Relaxed structures from a DFT study of the reaction Si-CH3 + NH3 → Si-NH2 + CH4 of one molecule with one Si-CH3 bond in hydrogenated amorphous silicon carbide (SiC:H) with 42% H (modelled as Si40C44H60)

They can include metastable forms, forms that only their symmetry keeps from distorting, and reference structures, such as a clean host or a free molecule. Many lattices were held, and may come from another functional. Learned potentials proposed many of the starting structures, and made any amorphous part.

A cell of the film after the gas was taken out (44 C, 60 H and 40 Si atoms), relaxed in r2SCAN+rVV10:
144
Lattice="10.943 0.0954 0.0464 0.0958 11.2304 -0.11 0.0471 -0.1086 11.5707" pbc="T T T"
H 4.656 2.155 0.054
Si 9.543 3.173 0.088
C 7.813 4.016 0.118
Si 8.318 5.81 0.099
H 0.674 7.386 0.07
H 7.836 10.936 0.149
H 2.999 1.133 0.224
H 7.086 7.953 0.158
C 6.809 6.895 0.271
H 5.535 11.069 0.291
Si 3.955 4.407 0.428
H 10 9.744 0.462
C 10.791 10.487 0.616
Si 1.519 9.572 0.756
Si 2.999 6.931 0.893
C 1.321 7.727 0.882
H 2.713 3.898 1.086
H 10.53 6.001 1.136
C 4.414 8.122 1.212
C 9.513 5.966 1.539
H 10.548 11.06 1.521
C 6.926 1.85 1.567
H 5.969 1.317 1.657
Si 6.854 3.768 1.739
C 5.273 4.878 1.724
Si 5.753 6.807 1.78
H 0.839 7.445 1.82
H 0.272 2.904 1.852
C 10.116 3.024 1.871
H 9.345 6.928 2.023
H 2.734 0.01 2.116
H 2.929 5.995 2.051
C 2.442 10.239 2.234
H 7.518 1.468 2.414
H 9.762 2.123 2.386
H 4.787 4.584 2.663
Si 3.804 9.052 2.695
Si 9.491 4.561 2.777
H 10.114 8.575 2.792
H 7.598 7.708 3.065
H 1.777 10.354 3.099
H 4.597 1.159 3.448
C 7.722 4.29 3.359
C 6.649 7.266 3.419
H 3.107 7.931 3.427
C 10.35 8.262 3.813
H 9.273 0.221 3.89
H 10.42 4.848 3.91
H 10.169 7.192 3.922
H 0.487 8.326 3.91
H 7.752 3.391 4.001
H 4.566 5.644 4.048
C 4.934 9.741 3.966
H 11.046 11.031 4.079
H 2.094 1.481 4.185
H 5.267 2.817 4.366
Si 6.962 5.712 4.407
H 7.47 0.49 4.465
C 10.056 11.082 4.55
Si 5.041 0.28 4.557
Si 6.153 8.576 4.732
C 5.137 5.433 4.962
H 2.598 3.755 5.129
Si 9.548 9.366 5.067
C 6.729 0.684 5.247
H 9.19 5.864 5.287
H 2.411 9.096 5.342
H 2.853 6.705 5.435
H 6.8 1.744 5.497
Si 4.917 3.685 5.509
Si 3.819 9.566 5.511
Si 2.445 1.462 5.636
C 7.719 9.197 5.562
H 9.758 2.357 5.671
C 8.234 6.018 5.809
H 0.922 5.845 5.915
C 3.778 0.197 5.966
C 3.079 3.244 5.994
Si 10.089 0.981 6.137
H 0.231 4.243 6.139
Si 4.161 6.54 6.134
H 1.259 10.906 6.162
C 4.945 8.22 6.279
C 0.984 0.728 6.574
Si 7.353 10.809 6.572
C 0.753 5.057 6.658
Si 8.354 7.785 6.686
H 10.989 8.173 6.818
C 10.047 8.727 6.772
C 6.201 3.724 6.875
Si 7.874 4.62 7.107
H 6.434 2.718 7.236
Si 2.361 4.391 7.367
H 0.08 5.443 7.431
C 8.887 0.35 7.511
H 9.933 3.149 7.474
H 5.245 1.688 7.572
Si 4.462 0.46 7.654
C 3.756 5.627 7.728
C 5.919 10.457 7.875
H 1.318 7.167 8.046
Si 5.677 8.556 8.004
C 9.036 3.357 8.066
H 2.75 9.493 8.1
Si 5.07 4.367 8.242
Si 9.866 10.05 8.152
C 7.406 7.828 8.315
Si 1.309 0.71 8.404
Si 8.613 1.684 8.919
H 0.467 1.82 8.888
H 9.431 3.97 8.884
Si 7.668 6.03 8.865
C 3.158 0.927 8.989
C 2.092 3.752 9.126
C 1.626 7.377 9.074
C 0.457 10.486 9.071
H 1.164 3.224 9.316
Si 3.35 6.635 9.28
Si 1.822 9.223 9.266
Si 3.676 2.771 9.396
C 4.789 7.838 9.546
Si 8.135 9.218 9.474
C 6.218 4.995 9.554
Si 6.49 10.966 9.567
H 2.049 4.654 9.747
H 0.892 6.905 9.732
C 6.971 1.546 9.85
H 9.951 5.419 9.793
C 9.14 6.11 10.027
H 9.559 7.12 10.011
Si 6.476 3.339 10.462
Si 5.515 6.373 10.559
Si 3.396 0.105 10.691
C 9.468 1.477 10.682
Si 10.872 0.288 10.842
H 8.579 8.716 10.797
C 2.664 9.675 10.835
C 5.217 10.623 10.884
C 4.706 2.938 10.992
H 10.576 3.985 11.038
C 3.725 5.859 11.006
H 1.142 1.023 11.058
Si 4.407 8.936 11.057
Si 7.807 1.05 11.513

A cell of the film with the gas or its products, at a minimum along the reaction's path (44 C, 63 H, 1 N and 40 Si atoms), relaxed in r2SCAN+rVV10:
148
Lattice="11.3069 0.6532 0.2007 0.643 11.8084 0.0345 0.1989 0.0314 11.1319" pbc="T T T"
Si 8.991 5.291 0.32
C 4.081 2.866 0.387
H 3.11 10.413 0.455
C 10.393 12.219 0.523
H 3.663 1.875 0.573
H 11.212 6.16 0.576
H 1.649 6.148 0.664
Si 9.157 2.185 0.782
C 7.246 2.301 0.772
Si 5.74 5.459 0.922
H 5.444 6.924 0.911
Si 1.503 8.56 0.866
C 10.905 9.315 1.029
Si 6.634 0.611 1.216
H 1.607 4.352 1.33
C 10.372 6.114 1.276
C 7.496 5.159 1.598
H 5.669 10.303 1.554
H 5.294 0.749 1.806
Si 4.017 4.061 1.812
C 8.248 8.274 1.817
Si 10.126 7.859 2.007
Si 10.141 10.978 1.974
H 3.069 1.042 2.136
H 10.702 5.472 2.098
C 2.228 4.49 2.219
Si 7.559 3.382 2.285
C 9.362 2.853 2.516
C 8.307 11.45 2.504
H 10.147 3.603 2.625
H 2.091 5.497 2.611
C 2.205 8.534 2.589
H 5.118 9.084 2.649
C 5.714 9.998 2.609
Si 7.607 6.686 2.656
H 2.836 7.655 2.772
H 2.824 9.423 2.758
H 1.873 3.782 2.977
Si 7.575 9.763 2.96
C 3.486 1.078 3.145
H 0.503 6.26 3.247
H 9.464 2.114 3.313
Si 4.644 2.594 3.435
H 5.36 5.942 3.441
C 6.563 2.528 3.576
H 8.71 6.466 3.643
H 5.46 7.687 3.6
C 6.039 6.77 3.688
C 11.053 7.657 3.747
C 10.977 10.728 3.73
H 2.631 1.251 3.822
Si 0.786 8.585 3.781
Si 4.932 11.284 3.756
Si 7.16 0.777 4.022
H 11.592 11.614 3.977
H 8.014 4.899 4.528
H 3.904 10.514 4.521
H 3.366 5.552 4.674
C 8.115 9.671 4.86
C 6.234 11.928 4.901
H 0.956 4.432 4.981
H 1.361 8.718 5.15
H 9.352 1.352 5.15
C 4.484 3.135 5.218
Si 6.386 3.347 5.247
Si 9.707 10.727 5.181
C 8.517 0.664 5.327
Si 6.618 6.543 5.438
C 7.436 4.869 5.469
H 1.407 2.862 5.573
Si 10.437 7.211 5.569
Si 3.288 4.46 5.691
C 1.479 3.935 5.812
Si 8.329 8.059 5.8
Si 4.897 1.441 6.041
H 9.489 3.396 6.05
Si 6.789 10.526 5.979
H 5.713 9.513 6.217
H 11.53 7.906 6.298
H 2.546 0.809 6.355
H 5.501 6.666 6.41
C 6.536 2.129 6.62
H 4.224 11.216 6.601
Si 8.816 4.562 6.7
C 3.487 0.468 6.809
H 3.649 5.135 6.968
C 10.166 5.854 7.015
H 10.988 9.545 6.955
C 10.271 10.367 6.96
H 0.824 11.762 6.979
Si 7.817 0.873 7.075
H 11.084 2.547 7.211
Si 0.389 4.217 7.348
H 2.693 8.01 7.45
H 2.476 2.653 7.566
C 7.478 11.166 7.647
C 8.38 8.186 7.673
H 5.505 4.276 7.825
H 3.374 0.551 7.883
Si 11.105 11.694 7.981
Si 6.475 3.172 8.052
C 11.108 3.178 8.102
H 7.402 7.969 8.115
Si 8.799 9.892 8.095
H 11.523 8.555 8.191
N 3.201 2.759 8.27
C 8.106 4.032 8.336
H 6.574 6.287 8.299
H 3.352 3.755 8.397
Si 9.687 7.067 8.502
C 2.795 7.911 8.542
H 3.275 10.599 8.492
H 0.553 2.069 8.562
C 9.053 1.024 8.653
H 3.849 7.667 8.742
C 1.214 4.898 8.933
H 4.796 2.148 8.957
Si 9.483 2.939 9.019
H 2.803 2.383 9.132
C 11.236 7.991 9.086
Si 2.425 9.654 9.232
Si 6.569 11.933 9.208
C 5.843 1.971 9.263
Si 7.351 5.496 9.278
Si 1.603 6.683 9.324
H 5.211 11.339 9.322
H 1.869 4.14 9.353
C 11.937 10.835 9.396
H 11.639 5.498 9.801
H 5.092 4.906 9.864
C 9.181 9.816 9.938
C 8.684 6.564 10.095
Si 10.907 9.427 10.204
H 0.965 0.812 10.266
Si 9.243 11.678 10.289
C 6.051 4.752 10.38
Si 0.988 11.298 10.636
H 3.722 3.334 10.678
H 6.773 8.567 10.665
Si 6.029 2.894 10.815
C 9.854 3.597 10.775
H 10.951 3.708 10.832
C 7.436 11.584 10.795
Si 8.227 8.36 10.93
H 7.271 10.532 11.019
H 3.251 6.949 11.101
C 2.146 6.973 11.114
C 2.395 10.089 11.099

A cell of the film with the gas or its products, at a minimum along the reaction's path (44 C, 63 H, 1 N and 40 Si atoms), relaxed in r2SCAN+rVV10:
148
Lattice="11.3069 0.6532 0.2007 0.643 11.8084 0.0345 0.1989 0.0314 11.1319" pbc="T T T"
Si 8.983 5.295 0.298
C 4.096 2.952 0.419
H 11.175 6.219 0.489
H 3.038 10.476 0.456
C 10.294 12.184 0.522
H 1.668 6.165 0.628
H 3.689 1.976 0.675
C 7.219 2.308 0.731
Si 9.125 2.172 0.755
Si 1.478 8.571 0.833
Si 5.75 5.51 0.889
H 5.491 6.981 0.88
C 10.877 9.304 1.008
Si 6.59 0.62 1.185
C 10.372 6.128 1.23
H 1.628 4.435 1.352
C 7.494 5.169 1.572
H 5.582 10.29 1.584
H 5.248 0.762 1.769
Si 4.041 4.159 1.815
C 8.218 8.283 1.804
H 10.757 5.479 2.023
Si 10.104 7.858 1.991
Si 10.071 10.958 1.964
H 3.047 1.116 2.142
Si 7.553 3.392 2.245
C 2.254 4.572 2.237
C 9.352 2.851 2.479
C 8.242 11.449 2.492
H 10.142 3.598 2.563
H 2.112 5.575 2.638
Si 7.599 6.688 2.638
C 2.178 8.561 2.557
C 5.647 10.015 2.647
H 2.827 7.695 2.745
H 5.039 9.113 2.73
H 2.779 9.463 2.726
H 1.911 3.856 2.993
Si 7.518 9.767 2.961
C 3.48 1.159 3.145
H 0.484 6.256 3.228
H 9.448 2.133 3.295
Si 4.665 2.668 3.411
H 5.364 5.924 3.437
C 6.577 2.541 3.546
H 8.714 6.479 3.609
H 5.45 7.67 3.585
C 6.036 6.759 3.676
C 11.037 7.655 3.728
C 10.929 10.717 3.706
H 2.633 1.357 3.824
Si 0.759 8.59 3.752
Si 4.884 11.346 3.772
H 11.535 11.613 3.94
Si 7.134 0.785 4.005
H 8.094 4.943 4.508
H 3.833 10.624 4.556
H 3.326 5.634 4.754
H 0.972 4.268 4.909
C 8.069 9.684 4.86
C 6.197 11.968 4.913
H 9.334 1.349 5.116
H 1.339 8.735 5.117
C 4.548 3.241 5.172
Si 6.441 3.395 5.205
Si 9.673 10.724 5.168
C 8.498 0.664 5.303
C 7.502 4.894 5.437
Si 6.628 6.539 5.421
Si 10.43 7.221 5.554
H 1.511 2.78 5.651
Si 3.291 4.482 5.709
C 1.51 3.87 5.781
Si 8.315 8.068 5.789
H 2.712 0.663 6.016
Si 4.929 1.554 5.989
Si 6.746 10.555 5.98
H 9.508 3.383 6.062
H 5.65 9.566 6.231
H 11.507 7.944 6.277
H 5.508 6.616 6.393
C 6.571 2.181 6.589
Si 8.849 4.566 6.694
C 3.398 0.955 6.822
C 10.242 10.372 6.949
H 3.647 5.073 7.021
C 10.204 5.857 7.005
H 10.958 9.549 6.962
H 0.808 11.764 6.995
Si 7.812 0.893 7.052
H 11.119 2.566 7.221
Si 0.452 4.218 7.314
H 2.933 1.748 7.406
H 2.679 8.08 7.422
H 4.173 11.884 7.487
C 7.458 11.194 7.632
C 8.383 8.182 7.66
H 5.497 4.327 7.772
Si 6.454 3.219 8.02
Si 11.07 11.695 7.974
C 11.115 3.207 8.106
H 7.41 7.951 8.105
Si 8.77 9.896 8.081
H 11.523 8.478 8.185
C 8.1 4.05 8.325
H 6.574 6.306 8.269
Si 9.693 7.049 8.495
C 2.787 7.976 8.514
H 3.18 10.682 8.457
C 9.03 1.038 8.641
H 0.562 2.128 8.573
H 2.478 4.306 8.716
H 3.847 7.745 8.702
C 1.536 4.868 8.764
H 4.664 2.233 9.003
Si 9.48 2.954 9.004
H 2.088 1.035 9.067
C 11.244 7.933 9.101
C 5.73 2.035 9.215
Si 2.378 9.697 9.214
H 5.176 11.36 9.249
Si 6.526 11.983 9.161
Si 7.343 5.517 9.255
Si 1.654 6.673 9.277
C 11.878 10.811 9.384
N 2.672 1.674 9.6
H 1.008 4.456 9.646
H 5.075 4.939 9.838
C 9.151 9.807 9.925
H 3.34 1.067 10.075
C 8.669 6.571 10.081
Si 10.878 9.392 10.186
H 0.634 0.821 10.27
H 2.079 2.051 10.337
Si 9.192 11.668 10.272
C 6.038 4.79 10.351
H 6.746 8.568 10.643
Si 0.862 11.265 10.639
H 3.723 3.366 10.696
C 7.379 11.607 10.75
Si 6.003 2.938 10.792
C 9.841 3.595 10.763
H 10.937 3.71 10.827
Si 8.199 8.363 10.915
H 7.185 10.553 10.947
C 2.164 6.99 11.077
H 3.269 6.987 11.088
C 2.341 10.134 11.08

A cell of the film with the gas or its products, at a minimum along the reaction's path (44 C, 63 H, 1 N and 40 Si atoms), relaxed in r2SCAN+rVV10:
148
Lattice="11.3069 0.6532 0.2007 0.643 11.8084 0.0345 0.1989 0.0314 11.1319" pbc="T T T"
C 2.047 6.98 0.08
H 3.153 6.978 0.091
C 2.25 10.109 0.067
Si 9.054 5.325 0.421
C 4.102 2.949 0.476
H 11.247 6.238 0.616
H 3.154 10.47 0.568
C 10.415 12.238 0.633
H 3.69 1.959 0.676
C 7.28 2.342 0.85
H 1.749 6.179 0.754
Si 9.199 2.209 0.876
Si 5.805 5.522 1.012
H 5.533 6.992 1.011
Si 1.561 8.595 0.957
C 10.956 9.329 1.124
Si 6.654 0.649 1.297
C 10.442 6.155 1.356
H 1.663 4.459 1.522
C 7.557 5.197 1.69
H 5.638 10.313 1.728
H 5.309 0.787 1.861
Si 4.082 4.143 1.899
C 8.294 8.314 1.931
Si 10.18 7.884 2.114
Si 10.141 10.978 2.063
H 3.172 1.154 2.244
H 10.819 5.505 2.151
Si 7.623 3.423 2.365
C 2.32 4.583 2.385
C 9.42 2.885 2.601
C 8.307 11.483 2.602
H 10.215 3.627 2.687
C 2.245 8.597 2.687
H 2.211 5.589 2.792
Si 7.67 6.715 2.757
C 5.719 10.043 2.792
H 2.905 7.741 2.881
H 5.114 9.139 2.887
H 2.832 9.508 2.86
Si 7.59 9.798 3.086
C 3.615 1.193 3.242
H 1.988 3.872 3.151
H 9.513 2.162 3.413
H 0.557 6.265 3.352
Si 4.759 2.695 3.524
H 5.448 5.932 3.564
C 6.659 2.573 3.674
H 8.787 6.499 3.726
H 5.513 7.679 3.71
H 0.938 0.808 3.803
C 6.112 6.775 3.801
C 10.952 10.701 3.8
H 2.794 1.427 3.926
C 11.113 7.665 3.852
Si 0.815 8.61 3.867
Si 4.951 11.378 3.909
H 11.538 11.607 3.991
Si 7.192 0.812 4.133
H 8.178 4.967 4.637
H 3.879 10.675 4.68
C 0.81 0.677 4.88
H 3.461 5.689 4.862
C 8.132 9.712 4.99
H 1.071 4.413 5.059
C 6.248 11.995 5.069
H 9.374 1.378 5.222
H 1.387 8.783 5.234
H 1.368 11.43 5.162
C 4.619 3.262 5.304
Si 6.524 3.421 5.333
Si 9.737 10.746 5.286
C 8.555 0.682 5.423
H 1.677 1.05 5.423
H 11.223 1.865 5.404
Si 6.711 6.564 5.546
C 7.587 4.92 5.567
H 1.598 2.904 5.74
Si 10.506 7.246 5.681
Si 3.397 4.551 5.83
C 1.607 3.984 5.918
Si 8.391 8.097 5.915
Si 4.997 1.589 6.133
Si 6.819 10.58 6.119
H 9.597 3.408 6.206
H 11.581 7.975 6.402
H 5.719 9.596 6.38
H 5.593 6.642 6.521
C 6.653 2.209 6.712
Si 8.931 4.593 6.829
N 3.652 1.019 7.014
H 3.776 5.143 7.135
C 10.283 5.888 7.143
H 11.046 9.589 7.086
C 10.334 10.416 7.071
Si 7.888 0.919 7.178
H 0.923 11.821 7.244
H 4.159 11.853 7.296
H 11.251 2.594 7.381
Si 0.541 4.267 7.454
H 2.761 8.094 7.543
H 3.064 1.617 7.585
C 8.468 8.218 7.786
C 7.535 11.221 7.763
H 5.585 4.354 7.895
Si 6.538 3.244 8.143
Si 11.156 11.731 8.124
H 7.495 7.993 8.235
Si 8.857 9.933 8.207
C 11.232 3.246 8.256
H 11.606 8.505 8.309
H 6.656 6.333 8.39
C 8.183 4.076 8.459
Si 9.772 7.083 8.627
C 2.873 8.004 8.635
H 3.257 10.727 8.561
H 0.673 2.17 8.744
C 9.109 1.075 8.766
H 2.605 4.387 8.803
H 3.933 7.771 8.823
C 1.638 4.904 8.898
H 4.728 2.245 9.107
Si 9.574 2.987 9.133
C 11.328 7.966 9.229
C 5.789 2.058 9.332
Si 2.469 9.727 9.328
Si 6.58 12.004 9.284
Si 7.418 5.544 9.382
Si 1.738 6.71 9.412
H 5.228 11.392 9.377
C 11.97 10.844 9.524
H 1.158 4.46 9.79
H 5.143 4.977 9.952
C 9.24 9.843 10.05
C 8.743 6.604 10.207
Si 10.966 9.428 10.316
H 0.965 0.838 10.365
Si 9.281 11.712 10.387
C 6.101 4.815 10.468
H 3.739 3.392 10.754
H 6.826 8.604 10.768
Si 1.013 11.323 10.753
Si 6.05 2.961 10.906
C 9.919 3.632 10.891
C 7.466 11.642 10.861
H 11.015 3.739 10.97
Si 8.279 8.399 11.04
H 7.278 10.587 11.063

A cell of the film after the reaction, with the volatile product taken out (43 C, 59 H, 1 N and 40 Si atoms), relaxed in r2SCAN+rVV10:
143
Lattice="11.3069 0.6532 0.2007 0.643 11.8084 0.0345 0.1989 0.0314 11.1319" pbc="T T T"
C 2.048 6.986 0.071
H 3.153 6.979 0.084
Si 9.049 5.337 0.425
C 4.106 2.921 0.489
H 11.24 6.253 0.609
H 3.164 10.477 0.553
C 10.43 12.259 0.627
H 3.715 1.925 0.702
H 1.746 6.189 0.748
Si 9.2 2.226 0.879
C 7.281 2.349 0.852
Si 5.794 5.516 1.022
H 5.507 6.983 1.021
Si 1.572 8.605 0.953
C 10.969 9.355 1.131
Si 6.666 0.656 1.307
C 10.44 6.173 1.355
H 1.661 4.446 1.468
C 7.551 5.206 1.695
H 5.656 10.344 1.729
H 5.323 0.791 1.893
Si 4.069 4.121 1.907
C 8.3 8.326 1.928
H 10.825 5.525 2.149
Si 10.186 7.906 2.112
Si 10.181 11.018 2.079
H 3.096 1.124 2.297
C 2.295 4.565 2.349
Si 7.609 3.428 2.369
C 9.407 2.896 2.608
C 8.333 11.496 2.61
H 10.193 3.648 2.701
C 2.265 8.595 2.68
H 2.178 5.568 2.758
Si 7.67 6.727 2.757
H 2.87 9.495 2.849
C 5.734 10.054 2.787
H 2.91 7.727 2.87
H 5.14 9.14 2.858
H 1.945 3.849 3.101
Si 7.608 9.811 3.082
C 3.538 1.161 3.296
H 0.567 6.3 3.346
H 9.508 2.17 3.416
Si 4.715 2.67 3.543
H 5.442 5.955 3.562
C 6.632 2.573 3.672
H 8.787 6.51 3.726
H 5.517 7.701 3.717
C 6.111 6.793 3.802
C 11.119 7.697 3.85
C 11.021 10.766 3.831
Si 0.845 8.631 3.874
Si 4.948 11.359 3.928
H 2.707 1.349 3.997
Si 7.201 0.823 4.138
H 11.631 11.656 4.075
H 8.166 4.968 4.632
H 3.911 10.62 4.713
H 3.385 5.643 4.832
H 1.036 4.226 5.039
C 8.159 9.723 4.983
C 6.258 11.995 5.068
H 9.401 1.397 5.241
H 1.423 8.771 5.24
C 4.606 3.253 5.316
Si 6.507 3.425 5.332
Si 9.76 10.767 5.29
C 8.573 0.703 5.428
Si 6.712 6.575 5.545
C 7.576 4.924 5.563
Si 10.516 7.255 5.679
H 1.627 2.783 5.828
Si 3.358 4.517 5.817
C 1.591 3.878 5.922
Si 8.402 8.105 5.913
Si 4.993 1.58 6.139
Si 6.839 10.583 6.115
H 9.589 3.414 6.206
H 11.595 7.976 6.402
H 5.752 9.584 6.372
H 5.595 6.658 6.521
C 6.647 2.213 6.712
Si 8.923 4.6 6.826
N 3.649 0.997 7.009
H 3.723 5.145 7.11
C 10.285 5.889 7.138
H 11.048 9.592 7.083
C 10.329 10.414 7.072
H 0.886 11.811 7.09
Si 7.89 0.93 7.179
H 4.156 11.83 7.285
H 11.223 2.594 7.378
Si 0.533 4.249 7.448
H 3.02 1.59 7.538
H 2.76 8.097 7.534
C 8.468 8.222 7.786
C 7.543 11.227 7.763
H 5.569 4.357 7.895
Si 6.529 3.25 8.142
Si 11.161 11.744 8.088
H 7.494 7.992 8.23
Si 8.86 9.938 8.207
C 11.214 3.24 8.259
H 11.606 8.512 8.306
H 6.64 6.343 8.404
C 8.173 4.087 8.458
Si 9.773 7.089 8.626
C 2.874 8.007 8.626
H 3.287 10.724 8.559
H 0.657 2.156 8.741
C 9.117 1.082 8.76
H 2.599 4.385 8.802
H 3.933 7.773 8.812
C 1.633 4.905 8.885
H 4.726 2.24 9.107
Si 9.562 2.996 9.135
C 11.33 7.978 9.229
C 5.789 2.06 9.331
Si 2.48 9.734 9.318
Si 6.585 12.007 9.287
Si 7.409 5.552 9.389
Si 1.738 6.713 9.403
H 5.238 11.388 9.383
C 11.985 10.875 9.499
H 1.146 4.468 9.777
H 5.133 4.974 9.959
C 9.248 9.855 10.049
C 8.74 6.612 10.207
Si 10.977 9.451 10.309
H 0.991 0.857 10.369
Si 9.291 11.723 10.387
C 6.093 4.814 10.476
Si 1.029 11.343 10.741
H 3.727 3.347 10.77
H 6.831 8.618 10.768
Si 6.048 2.958 10.908
C 9.914 3.647 10.892
C 7.473 11.651 10.868
H 11.01 3.755 10.964
Si 8.284 8.409 11.04
H 7.29 10.595 11.068
C 2.456 10.147 11.188

A cell of the film with the gas or its products, at a minimum along the reaction's path (44 C, 63 H, 1 N and 40 Si atoms), relaxed in r2SCAN+rVV10:
148
Lattice="11.4474 0.0899 0.2457 0.0923 10.924 -0.1013 0.2457 -0.1011 11.2469" pbc="T T T"
C 1.922 2.472 0.139
Si 3.057 0.955 0.216
H 6.272 9.409 0.313
H 2.814 9.468 0.321
C 2.157 10.348 0.365
C 3.373 5.404 0.455
H 5.389 0.555 0.923
Si 5.146 5.871 0.93
C 8.606 8.076 0.923
Si 10.464 8.659 0.935
C 10.583 2.046 1.01
H 7.345 2.733 1.005
C 9.479 5.039 0.962
H 10.485 5.433 1.163
H 4.874 7.297 1.178
H 11.274 7.479 1.345
C 4.493 0.923 1.438
H 2.888 5.391 1.445
Si 9.539 0.54 1.486
Si 0.741 2.474 1.658
H 5.336 3.67 1.76
H 4.739 1.883 1.897
H 9.023 4.844 1.946
Si 1.214 10.335 1.973
H 1.99 8.023 2.143
H 7.067 9.987 2.102
C 10.789 10.102 2.106
H 4.287 0.209 2.245
H 7.238 1.061 2.331
H 0.693 3.81 2.313
C 5.568 4.61 2.285
H 6.655 4.583 2.442
H 5.434 8.113 2.58
Si 7.699 8.753 2.603
C 1.316 1.125 2.821
C 8.239 1.136 2.771
H 6.441 6.702 2.757
C 2.099 8.896 2.801
H 3.168 9.144 2.823
H 8.462 2.204 2.873
H 2.375 1.325 3.032
C 6.258 7.698 3.162
H 10.696 7.89 3.471
H 8.594 6.182 3.58
H 3.331 5.117 3.698
H 0.819 1.175 3.792
H 1.812 8.614 3.809
Si 10.436 9.31 3.798
H 4.387 2.043 3.923
Si 4.692 4.547 3.941
H 7.857 3.541 4.007
H 0.765 6.851 4.014
H 10.564 4.374 4.075
C 8.63 9.391 4.141
Si 8.258 0.425 4.524
H 10.542 1.5 4.534
H 5.171 9.856 4.548
C 4.546 2.807 4.693
C 8.719 6.269 4.668
H 3.277 0.206 4.819
Si 5.555 7.382 4.876
C 0.388 6.521 4.981
H 4.139 7.865 4.951
C 7.684 3.518 5.089
Si 10.416 5.439 5.12
H 0.874 9.947 5.056
C 5.565 5.577 5.234
N 2.668 10.599 5.23
C 9.813 1.366 5.339
H 1.942 2.28 5.38
Si 8.411 7.966 5.423
Si 7.388 5.281 5.549
H 1.174 5.949 5.476
H 3.113 9.725 5.5
C 11.298 9.655 5.462
Si 6.145 2.528 5.623
C 6.729 0.736 5.732
H 2.683 5.218 5.74
Si 5.886 9.991 5.852
Si 3.173 2.792 6.036
Si 9.194 3.012 6.078
C 6.662 8.219 6.117
H 2.382 0.187 6.188
H 8.188 9.964 6.232
Si 11.325 8.014 6.388
C 3.057 4.57 6.535
Si 10.383 10.94 6.473
C 10.243 4.555 6.776
Si 4.817 5.012 6.885
C 9.557 7.734 6.933
C 8.722 10.403 7.06
H 0.843 2.763 7.27
C 5.743 3.384 7.304
H 4.287 8.928 7.321
Si 7.531 0.918 7.441
H 2.449 4.712 7.428
C 7.605 5.668 7.429
C 4.841 9.87 7.381
H 1.658 6.902 7.452
H 4.116 10.662 7.527
C 8.466 2.524 7.648
C 3.392 1.916 7.748
Si 9.358 6.042 7.747
C 0.937 7.697 7.676
Si 6.582 7.265 7.816
H 2.876 0.962 7.876
H 1.537 8.596 7.877
H 4.018 7.06 7.999
Si 7.301 3.945 8.118
Si 11.441 3.917 8.096
C 4.914 6.439 8.124
H 0.393 0.638 8.204
Si 8.875 8.975 8.161
C 10.807 0.399 8.335
H 2.766 2.603 8.344
H 0.826 4.966 8.285
Si 5.086 2.198 8.608
Si 9.682 1.836 8.853
Si 5.901 9.949 8.927
H 2.065 10.12 8.907
C 6.45 0.802 8.98
H 4.858 6.041 9.146
C 7.276 8.598 9.085
H 2.683 4.248 9.446
C 9.909 6.322 9.597
Si 11.567 7.396 9.585
Si 10.19 10.083 9.603
C 10.835 3.035 9.718
H 10.403 5.366 9.843
H 3.863 0.718 10.097
H 1.088 6.461 10.102
H 4.988 9.667 10.062
Si 7.957 1.162 10.218
H 6.604 6.368 10.182
Si 1.285 10.262 10.17
C 5.031 3.101 10.269
Si 6.781 3.946 10.343
Si 0.551 1.729 10.483
C 11.407 9.027 10.498
Si 3.306 3.765 10.707
H 5.226 2.295 10.988
C 6.904 5.706 11.008
Si 7.854 9.075 10.961
C 8.936 10.669 10.983
C 7.952 2.758 11.221
H 3.158 6.148 11.172
Si 8.761 6.271 11.285
Si 9.805 3.272 11.362
